Relaxed structures from a DFT study of cyclo[CH2CH2CH2CH2CH2] adsorbed on Mo/N-terminated β-Mo2N(001)

They can include metastable forms and reference structures, such as a clean host or a free molecule. Learned potentials proposed many of the starting structures, and made any amorphous part.

A slab (C5H10Mo72N36), relaxed in rev-vdW-DF2 with the first 72 atoms held:
123
Lattice="12.0037 0 0 -3.0009 9.0027 0 0 0 30" pbc="T T F"
Mo 1.511 1.5 6
Mo 7.512 1.5 6
Mo -1.49 4.501 6
Mo 4.511 4.501 6
Mo 1.51 7.502 6
Mo 7.512 7.502 6
N 0.01 0 6.094
N 6.012 0 6.094
N 3.011 3.001 6.094
N 9.013 3.001 6.094
N 0.01 6.002 6.094
N 6.012 6.002 6.094
Mo 4.511 1.5 6.189
Mo 10.513 1.5 6.189
Mo 1.511 4.501 6.189
Mo 7.512 4.501 6.189
Mo -1.49 7.502 6.189
Mo 4.511 7.502 6.189
Mo 3.011 0 7.997
Mo 9.013 0 7.997
Mo 0.01 3.001 7.997
Mo 6.012 3.001 7.997
Mo 3.011 6.002 7.997
Mo 9.013 6.002 7.997
N 1.511 1.5 8.091
N 7.512 1.5 8.091
N -1.49 4.501 8.091
N 4.511 4.501 8.091
N 1.51 7.502 8.091
N 7.512 7.502 8.091
Mo 0.01 0 8.185
Mo 6.012 0 8.185
Mo 3.011 3.001 8.185
Mo 9.013 3.001 8.185
Mo 0.01 6.002 8.185
Mo 6.012 6.002 8.185
Mo 4.511 1.5 9.993
Mo 10.513 1.5 9.993
Mo 1.511 4.501 9.993
Mo 7.512 4.501 9.993
Mo -1.49 7.502 9.993
Mo 4.511 7.502 9.993
N 3.011 0 10.088
N 9.013 0 10.088
N 0.01 3.001 10.088
N 6.012 3.001 10.088
N 3.011 6.002 10.088
N 9.013 6.002 10.088
Mo 1.511 1.5 10.182
Mo 7.512 1.5 10.182
Mo -1.49 4.501 10.182
Mo 4.511 4.501 10.182
Mo 1.51 7.502 10.182
Mo 7.512 7.502 10.182
Mo 0.01 0 11.99
Mo 6.012 0 11.99
Mo 3.011 3.001 11.99
Mo 9.013 3.001 11.99
Mo 0.01 6.002 11.99
Mo 6.012 6.002 11.99
N 4.511 1.5 12.084
N 10.513 1.5 12.084
N 1.511 4.501 12.084
N 7.512 4.501 12.084
N -1.49 7.502 12.084
N 4.511 7.502 12.084
Mo 3.011 0 12.178
Mo 9.013 0 12.178
Mo 0.01 3.001 12.178
Mo 6.012 3.001 12.178
Mo 3.011 6.002 12.178
Mo 9.013 6.002 12.178
N 0.01 0 14.062
N 3.012 3.002 14.064
N 9.012 3.002 14.063
N 0.012 6.001 14.062
N 6.01 6.003 14.051
N 3.012 9.001 14.058
Mo 1.511 1.501 14.162
Mo 7.513 1.499 14.162
Mo -1.491 4.501 14.162
Mo 4.51 4.505 14.165
Mo 1.516 7.498 14.164
Mo 7.509 7.502 14.159
Mo 4.513 1.502 14.265
Mo 10.513 1.5 14.265
Mo 1.509 4.5 14.265
Mo 7.511 4.502 14.267
Mo -1.491 7.502 14.264
Mo 4.513 7.504 14.267
Mo 3.009 0 15.983
Mo 9.017 0.004 15.982
Mo 0.01 3.003 15.982
Mo 6.013 2.999 15.986
Mo 3.009 6.002 15.984
Mo 9.017 6.005 15.983
Mo 0.018 0.004 16.061
Mo 6.006 0.011 16.059
Mo 3.005 2.987 16.062
Mo 9.013 3.006 16.062
Mo -0.003 6 16.059
Mo 6.021 5.998 16.059
N 1.508 1.5 16.331
N 7.515 1.501 16.327
N -1.493 4.5 16.33
N 4.512 4.493 16.318
N 1.504 7.504 16.318
N 7.518 7.504 16.316
H 3.156 6.212 18.231
H 5.878 6.201 18.324
H 3.315 8.565 18.529
H 5.689 8.553 18.59
C 3.279 6.505 19.305
C 5.676 6.501 19.383
C 3.704 7.979 19.39
C 5.253 7.979 19.433
H 4.466 4.662 19.561
H 2.312 6.291 19.781
C 4.458 5.716 19.877
H 6.606 6.287 19.927
H 3.281 8.456 20.287
H 5.622 8.457 20.352
H 4.422 5.736 20.98

A slab (C5H10Mo72N36), relaxed in rev-vdW-DF2 with the first 72 atoms held:
123
Lattice="12.0037 0 0 -3.0009 9.0027 0 0 0 30" pbc="T T F"
Mo 1.511 1.5 6
Mo 7.512 1.5 6
Mo -1.49 4.501 6
Mo 4.511 4.501 6
Mo 1.51 7.502 6
Mo 7.512 7.502 6
N 0.01 0 6.094
N 6.012 0 6.094
N 3.011 3.001 6.094
N 9.013 3.001 6.094
N 0.01 6.002 6.094
N 6.012 6.002 6.094
Mo 4.511 1.5 6.189
Mo 10.513 1.5 6.189
Mo 1.511 4.501 6.189
Mo 7.512 4.501 6.189
Mo -1.49 7.502 6.189
Mo 4.511 7.502 6.189
Mo 3.011 0 7.997
Mo 9.013 0 7.997
Mo 0.01 3.001 7.997
Mo 6.012 3.001 7.997
Mo 3.011 6.002 7.997
Mo 9.013 6.002 7.997
N 1.511 1.5 8.091
N 7.512 1.5 8.091
N -1.49 4.501 8.091
N 4.511 4.501 8.091
N 1.51 7.502 8.091
N 7.512 7.502 8.091
Mo 0.01 0 8.185
Mo 6.012 0 8.185
Mo 3.011 3.001 8.185
Mo 9.013 3.001 8.185
Mo 0.01 6.002 8.185
Mo 6.012 6.002 8.185
Mo 4.511 1.5 9.993
Mo 10.513 1.5 9.993
Mo 1.511 4.501 9.993
Mo 7.512 4.501 9.993
Mo -1.49 7.502 9.993
Mo 4.511 7.502 9.993
N 3.011 0 10.088
N 9.013 0 10.088
N 0.01 3.001 10.088
N 6.012 3.001 10.088
N 3.011 6.002 10.088
N 9.013 6.002 10.088
Mo 1.511 1.5 10.182
Mo 7.512 1.5 10.182
Mo -1.49 4.501 10.182
Mo 4.511 4.501 10.182
Mo 1.51 7.502 10.182
Mo 7.512 7.502 10.182
Mo 0.01 0 11.99
Mo 6.012 0 11.99
Mo 3.011 3.001 11.99
Mo 9.013 3.001 11.99
Mo 0.01 6.002 11.99
Mo 6.012 6.002 11.99
N 4.511 1.5 12.084
N 10.513 1.5 12.084
N 1.511 4.501 12.084
N 7.512 4.501 12.084
N -1.49 7.502 12.084
N 4.511 7.502 12.084
Mo 3.011 0 12.178
Mo 9.013 0 12.178
Mo 0.01 3.001 12.178
Mo 6.012 3.001 12.178
Mo 3.011 6.002 12.178
Mo 9.013 6.002 12.178
N 0.009 0.002 14.057
N 6.013 0 14.063
N 3.011 3.001 14.063
N 9.013 2.998 14.051
N 0.009 6.002 14.063
N 6.013 6.003 14.063
Mo 1.508 1.502 14.162
Mo 7.516 1.499 14.165
Mo -1.49 4.498 14.158
Mo 4.511 4.502 14.161
Mo 1.51 7.502 14.163
Mo 7.509 7.506 14.164
Mo 4.512 1.501 14.265
Mo 10.515 1.502 14.267
Mo 1.51 4.501 14.264
Mo 7.513 4.5 14.266
Mo -1.491 7.502 14.265
Mo 4.509 7.501 14.265
Mo 3.013 0.003 15.984
Mo 0.014 3.005 15.981
Mo 6.008 3 15.985
Mo 3.012 6.002 15.983
Mo 9.015 6.004 15.983
Mo 6.012 9.001 15.983
Mo 3.017 3 16.061
Mo 9.008 3.01 16.059
Mo 0.013 6.011 16.061
Mo 6.01 5.989 16.059
Mo -2.98 8.997 16.058
Mo 2.999 8.996 16.061
N 1.514 1.501 16.326
N 7.503 1.502 16.318
N -1.487 4.505 16.316
N 4.509 4.501 16.329
N 1.509 7.501 16.332
N 7.513 7.496 16.319
H 9.234 0.155 18.239
H 9.219 2.873 18.33
H 11.594 0.305 18.505
H -0.428 2.681 18.545
C 9.545 0.276 19.309
C 11.02 0.701 19.371
C 11.02 2.249 19.404
C 9.542 2.672 19.383
H 7.706 1.463 19.601
H 6.337 8.312 19.788
C 8.767 1.456 19.895
H 9.338 3.603 19.93
H 11.509 0.283 20.264
H -0.483 2.626 20.308
H 8.81 1.421 20.998

A slab (C5H10Mo72N36), relaxed in rev-vdW-DF2 with the first 72 atoms held:
123
Lattice="12.0037 0 0 -3.0009 9.0027 0 0 0 30" pbc="T T F"
Mo 1.511 1.5 6
Mo 7.512 1.5 6
Mo -1.49 4.501 6
Mo 4.511 4.501 6
Mo 1.51 7.502 6
Mo 7.512 7.502 6
N 0.01 0 6.094
N 6.012 0 6.094
N 3.011 3.001 6.094
N 9.013 3.001 6.094
N 0.01 6.002 6.094
N 6.012 6.002 6.094
Mo 4.511 1.5 6.189
Mo 10.513 1.5 6.189
Mo 1.511 4.501 6.189
Mo 7.512 4.501 6.189
Mo -1.49 7.502 6.189
Mo 4.511 7.502 6.189
Mo 3.011 0 7.997
Mo 9.013 0 7.997
Mo 0.01 3.001 7.997
Mo 6.012 3.001 7.997
Mo 3.011 6.002 7.997
Mo 9.013 6.002 7.997
N 1.511 1.5 8.091
N 7.512 1.5 8.091
N -1.49 4.501 8.091
N 4.511 4.501 8.091
N 1.51 7.502 8.091
N 7.512 7.502 8.091
Mo 0.01 0 8.185
Mo 6.012 0 8.185
Mo 3.011 3.001 8.185
Mo 9.013 3.001 8.185
Mo 0.01 6.002 8.185
Mo 6.012 6.002 8.185
Mo 4.511 1.5 9.993
Mo 10.513 1.5 9.993
Mo 1.511 4.501 9.993
Mo 7.512 4.501 9.993
Mo -1.49 7.502 9.993
Mo 4.511 7.502 9.993
N 3.011 0 10.088
N 9.013 0 10.088
N 0.01 3.001 10.088
N 6.012 3.001 10.088
N 3.011 6.002 10.088
N 9.013 6.002 10.088
Mo 1.511 1.5 10.182
Mo 7.512 1.5 10.182
Mo -1.49 4.501 10.182
Mo 4.511 4.501 10.182
Mo 1.51 7.502 10.182
Mo 7.512 7.502 10.182
Mo 0.01 0 11.99
Mo 6.012 0 11.99
Mo 3.011 3.001 11.99
Mo 9.013 3.001 11.99
Mo 0.01 6.002 11.99
Mo 6.012 6.002 11.99
N 4.511 1.5 12.084
N 10.513 1.5 12.084
N 1.511 4.501 12.084
N 7.512 4.501 12.084
N -1.49 7.502 12.084
N 4.511 7.502 12.084
Mo 3.011 0 12.178
Mo 9.013 0 12.178
Mo 0.01 3.001 12.178
Mo 6.012 3.001 12.178
Mo 3.011 6.002 12.178
Mo 9.013 6.002 12.178
N 0.011 0 14.063
N 6.011 0.002 14.058
N 3.011 2.998 14.051
N 9.012 3.001 14.063
N 0.011 6.003 14.063
N 6.011 6.002 14.063
Mo 1.514 1.499 14.164
Mo 7.509 1.502 14.163
Mo -1.491 4.502 14.161
Mo 4.512 4.498 14.158
Mo 1.507 7.506 14.165
Mo 7.511 7.503 14.163
Mo 4.514 1.503 14.267
Mo 10.514 1.501 14.265
Mo 1.511 4.501 14.266
Mo 7.512 4.5 14.264
Mo -1.493 7.5 14.265
Mo 4.511 7.502 14.265
Mo 9.014 0.003 15.985
Mo 0.006 3 15.984
Mo 6.016 3.005 15.982
Mo 3.014 6.003 15.983
Mo 9.014 6.002 15.982
Mo 0.01 9.001 15.983
Mo 3.006 3.01 16.059
Mo 9.018 3 16.062
Mo 0.008 5.988 16.059
Mo 6.016 6.01 16.061
Mo 3.022 8.997 16.059
Mo 9 8.996 16.061
N 1.502 1.501 16.317
N 7.515 1.501 16.327
N -1.493 4.501 16.329
N 4.515 4.505 16.315
N 1.512 7.496 16.32
N 7.511 7.501 16.332
H 3.211 0.175 18.227
H 3.179 2.9 18.331
H 5.559 0.342 18.524
H 5.535 2.715 18.59
C 3.503 0.292 19.302
C 4.974 0.725 19.389
C 4.965 2.273 19.433
C 3.485 2.689 19.387
H 1.652 1.468 19.561
H 0.292 8.326 19.775
C 2.706 1.465 19.877
H 3.267 3.614 19.937
H 5.453 0.304 20.285
H 5.443 2.644 20.352
H 2.727 1.427 20.98

A slab (C5H10Mo72N36), relaxed in rev-vdW-DF2 with the first 72 atoms held:
123
Lattice="12.0037 0 0 -3.0009 9.0027 0 0 0 30" pbc="T T F"
Mo 1.511 1.5 6
Mo 7.512 1.5 6
Mo -1.49 4.501 6
Mo 4.511 4.501 6
Mo 1.51 7.502 6
Mo 7.512 7.502 6
N 0.01 0 6.094
N 6.012 0 6.094
N 3.011 3.001 6.094
N 9.013 3.001 6.094
N 0.01 6.002 6.094
N 6.012 6.002 6.094
Mo 4.511 1.5 6.189
Mo 10.513 1.5 6.189
Mo 1.511 4.501 6.189
Mo 7.512 4.501 6.189
Mo -1.49 7.502 6.189
Mo 4.511 7.502 6.189
Mo 3.011 0 7.997
Mo 9.013 0 7.997
Mo 0.01 3.001 7.997
Mo 6.012 3.001 7.997
Mo 3.011 6.002 7.997
Mo 9.013 6.002 7.997
N 1.511 1.5 8.091
N 7.512 1.5 8.091
N -1.49 4.501 8.091
N 4.511 4.501 8.091
N 1.51 7.502 8.091
N 7.512 7.502 8.091
Mo 0.01 0 8.185
Mo 6.012 0 8.185
Mo 3.011 3.001 8.185
Mo 9.013 3.001 8.185
Mo 0.01 6.002 8.185
Mo 6.012 6.002 8.185
Mo 4.511 1.5 9.993
Mo 10.513 1.5 9.993
Mo 1.511 4.501 9.993
Mo 7.512 4.501 9.993
Mo -1.49 7.502 9.993
Mo 4.511 7.502 9.993
N 3.011 0 10.088
N 9.013 0 10.088
N 0.01 3.001 10.088
N 6.012 3.001 10.088
N 3.011 6.002 10.088
N 9.013 6.002 10.088
Mo 1.511 1.5 10.182
Mo 7.512 1.5 10.182
Mo -1.49 4.501 10.182
Mo 4.511 4.501 10.182
Mo 1.51 7.502 10.182
Mo 7.512 7.502 10.182
Mo 0.01 0 11.99
Mo 6.012 0 11.99
Mo 3.011 3.001 11.99
Mo 9.013 3.001 11.99
Mo 0.01 6.002 11.99
Mo 6.012 6.002 11.99
N 4.511 1.5 12.084
N 10.513 1.5 12.084
N 1.511 4.501 12.084
N 7.512 4.501 12.084
N -1.49 7.502 12.084
N 4.511 7.502 12.084
Mo 3.011 0 12.178
Mo 9.013 0 12.178
Mo 0.01 3.001 12.178
Mo 6.012 3.001 12.178
Mo 3.011 6.002 12.178
Mo 9.013 6.002 12.178
N 0.009 0 14.063
N 3.011 3.001 14.063
N 9.012 3 14.063
N 0.01 6.002 14.063
N 6.012 6.005 14.051
N 3.012 9.001 14.057
Mo 1.511 1.5 14.163
Mo 7.516 1.496 14.165
Mo -1.491 4.5 14.161
Mo 4.511 4.505 14.158
Mo 1.513 7.5 14.162
Mo 7.508 7.504 14.165
Mo 4.511 1.5 14.265
Mo 10.515 1.502 14.265
Mo 1.51 4.502 14.264
Mo 7.511 4.502 14.266
Mo -1.492 7.501 14.265
Mo 4.509 7.5 14.267
Mo 9.012 0.001 15.984
Mo 0.008 3 15.983
Mo 6.009 2.999 15.983
Mo 3.007 5.998 15.981
Mo 9.016 6.002 15.985
Mo 0.008 9 15.984
Mo 0.022 0.006 16.062
Mo 6 0.006 16.058
Mo 3.007 2.991 16.061
Mo 9.014 3.013 16.06
Mo 0.003 6.002 16.061
Mo 6.017 5.992 16.059
N 1.512 1.501 16.332
N 7.511 1.506 16.32
N -1.488 4.501 16.329
N 4.507 4.497 16.315
N 1.507 7.501 16.326
N 7.52 7.5 16.319
H 5.768 8.825 18.249
H 5.793 6.11 18.338
H 3.434 6.302 18.524
H 3.404 8.678 18.503
C 5.451 8.706 19.316
C 5.458 6.309 19.387
C 3.979 6.73 19.393
C 3.977 8.278 19.369
H 7.289 7.522 19.626
H 8.654 0.67 19.797
H 5.657 5.378 19.935
C 6.226 7.527 19.91
H 3.466 6.346 20.287
H 3.483 8.689 20.263
H 6.171 7.559 21.012

A slab (C5H10Mo72N36), relaxed in rev-vdW-DF2 with the first 72 atoms held:
123
Lattice="12.0037 0 0 -3.0009 9.0027 0 0 0 30" pbc="T T F"
Mo 1.511 1.5 6
Mo 7.512 1.5 6
Mo -1.49 4.501 6
Mo 4.511 4.501 6
Mo 1.51 7.502 6
Mo 7.512 7.502 6
N 0.01 0 6.094
N 6.012 0 6.094
N 3.011 3.001 6.094
N 9.013 3.001 6.094
N 0.01 6.002 6.094
N 6.012 6.002 6.094
Mo 4.511 1.5 6.189
Mo 10.513 1.5 6.189
Mo 1.511 4.501 6.189
Mo 7.512 4.501 6.189
Mo -1.49 7.502 6.189
Mo 4.511 7.502 6.189
Mo 3.011 0 7.997
Mo 9.013 0 7.997
Mo 0.01 3.001 7.997
Mo 6.012 3.001 7.997
Mo 3.011 6.002 7.997
Mo 9.013 6.002 7.997
N 1.511 1.5 8.091
N 7.512 1.5 8.091
N -1.49 4.501 8.091
N 4.511 4.501 8.091
N 1.51 7.502 8.091
N 7.512 7.502 8.091
Mo 0.01 0 8.185
Mo 6.012 0 8.185
Mo 3.011 3.001 8.185
Mo 9.013 3.001 8.185
Mo 0.01 6.002 8.185
Mo 6.012 6.002 8.185
Mo 4.511 1.5 9.993
Mo 10.513 1.5 9.993
Mo 1.511 4.501 9.993
Mo 7.512 4.501 9.993
Mo -1.49 7.502 9.993
Mo 4.511 7.502 9.993
N 3.011 0 10.088
N 9.013 0 10.088
N 0.01 3.001 10.088
N 6.012 3.001 10.088
N 3.011 6.002 10.088
N 9.013 6.002 10.088
Mo 1.511 1.5 10.182
Mo 7.512 1.5 10.182
Mo -1.49 4.501 10.182
Mo 4.511 4.501 10.182
Mo 1.51 7.502 10.182
Mo 7.512 7.502 10.182
Mo 0.01 0 11.99
Mo 6.012 0 11.99
Mo 3.011 3.001 11.99
Mo 9.013 3.001 11.99
Mo 0.01 6.002 11.99
Mo 6.012 6.002 11.99
N 4.511 1.5 12.084
N 10.513 1.5 12.084
N 1.511 4.501 12.084
N 7.512 4.501 12.084
N -1.49 7.502 12.084
N 4.511 7.502 12.084
Mo 3.011 0 12.178
Mo 9.013 0 12.178
Mo 0.01 3.001 12.178
Mo 6.012 3.001 12.178
Mo 3.011 6.002 12.178
Mo 9.013 6.002 12.178
N 0.009 0.002 14.058
N 6.012 0 14.063
N 3.01 3.001 14.063
N 9.012 2.998 14.051
N 0.009 6.002 14.063
N 6.012 6.003 14.062
Mo 1.508 1.502 14.163
Mo 7.516 1.499 14.164
Mo -1.491 4.498 14.158
Mo 4.511 4.502 14.161
Mo 1.509 7.502 14.163
Mo 7.509 7.506 14.165
Mo 4.512 1.501 14.265
Mo 10.515 1.503 14.267
Mo 1.51 4.5 14.265
Mo 7.513 4.5 14.266
Mo -1.491 7.502 14.265
Mo 4.508 7.5 14.265
Mo 3.012 0.003 15.985
Mo 0.014 3.005 15.982
Mo 6.007 3 15.984
Mo 3.012 6.002 15.983
Mo 9.015 6.004 15.983
Mo 6.011 9.001 15.983
Mo 3.015 2.999 16.062
Mo 9.008 3.01 16.06
Mo 0.013 6.01 16.061
Mo 6.009 5.988 16.059
Mo -2.981 8.998 16.059
Mo 2.997 8.995 16.061
N 1.512 1.501 16.328
N 7.502 1.501 16.316
N -1.487 4.505 16.317
N 4.507 4.501 16.329
N 1.507 7.5 16.332
N 7.513 7.496 16.32
H 9.174 0.135 18.222
H 9.164 2.86 18.32
H 11.521 0.306 18.538
H -0.488 2.679 18.626
C 9.458 0.26 19.299
C 10.93 0.686 19.4
C 9.45 2.656 19.383
H 7.609 1.445 19.532
C 10.927 2.235 19.454
H 6.238 8.296 19.773
C 8.659 1.438 19.863
H 9.226 3.586 19.924
H 11.401 0.257 20.297
H -0.616 2.597 20.386
H 8.665 1.399 20.966
